Relaxed point defects in Sr2MnSbO6 (I4/m)

Each is one defect in a periodic cell, named by the atoms that it adds and removes. Nearby atoms may have rearranged, and its site needn't be the most stable one. Unless it was free, the lattice is the bulk crystal's, which may come from another functional.

One O vacancy (Mn8O47Sb8Sr16, net moment 32 μB), relaxed in r2SCAN+U:
79
Lattice="-10.9169 0 0 5.4585 5.4585 8.3853 0 21.8338 16.7707" pbc="T T T"
Mn -2.752 2.748 4.188
Mn -8.169 2.752 4.188
O -6.557 3.817 4.206
O -1.129 3.832 4.206
O -9.27 4.343 4.187
O -3.817 4.36 4.206
Sb -5.458 5.458 4.198
Sb 0 5.458 4.206
O -5.458 5.458 6.191
O 0 5.458 6.165
Sr -2.708 5.461 6.285
Sr 2.708 5.456 6.285
O -8.137 8.145 6.437
O -2.771 8.137 6.437
Mn -5.458 5.458 8.313
O 1.095 9.333 8.32
O -1.584 9.822 8.32
Mn 0 5.458 8.361
O 1.592 6.553 8.396
O -1.098 7.044 8.38
Sb -2.729 8.186 8.388
Sb 2.731 8.188 8.388
O -4.364 9.324 8.395
O -7.043 9.819 8.38
O -3.884 6.538 8.508
O -6.538 7.032 8.509
O -2.681 8.232 10.34
O 2.685 8.236 10.34
Sr 0.002 8.204 10.47
Sr -5.447 8.29 10.503
Sr -8.204 10.919 10.47
Sr -2.713 10.915 10.47
Sr -5.47 13.544 10.503
Sr -0.002 13.63 10.47
O -5.458 10.917 10.621
O 0 10.917 10.606
O -6.668 14.689 12.533
O -3.772 15.166 12.534
O -1.641 12.015 12.591
O 3.812 12.032 12.573
O -4.329 12.543 12.591
O 1.098 12.558 12.592
Mn -2.706 13.627 12.573
Mn 2.711 13.623 12.573
O -1.116 14.729 12.573
O -9.29 15.246 12.591
Sb 0 16.375 12.591
O -5.458 16.375 14.393
Sr -5.474 13.679 14.629
Sr -8.155 16.391 14.63
Sr -2.762 16.36 14.63
O 0 16.375 14.55
Sr -0.003 13.667 14.67
Sr 0.003 19.084 14.67
O -8.238 19.147 14.823
O -2.687 19.155 14.822
Mn -5.458 16.375 16.74
Mn 0 16.375 16.746
O -3.875 17.47 16.705
O -6.553 17.959 16.706
O 1.585 17.473 16.765
O -1.095 17.968 16.781
Sb -2.729 19.106 16.773
Sb 2.728 19.105 16.774
O -4.361 20.249 16.765
O -7.051 20.739 16.781
O 1.08 20.26 16.894
O -1.574 20.754 16.894
O -2.778 19.06 18.725
O 2.774 19.056 18.725
Sr -8.086 21.822 18.888
Sr -2.831 21.845 18.888
O -5.458 21.834 19.007
Sb 0 21.834 20.806
O -1.686 23.043 20.919
O 1.209 23.52 20.919
O 3.832 22.963 20.976
O -4.343 23.48 20.958
Sr 0.015 24.53 23.015
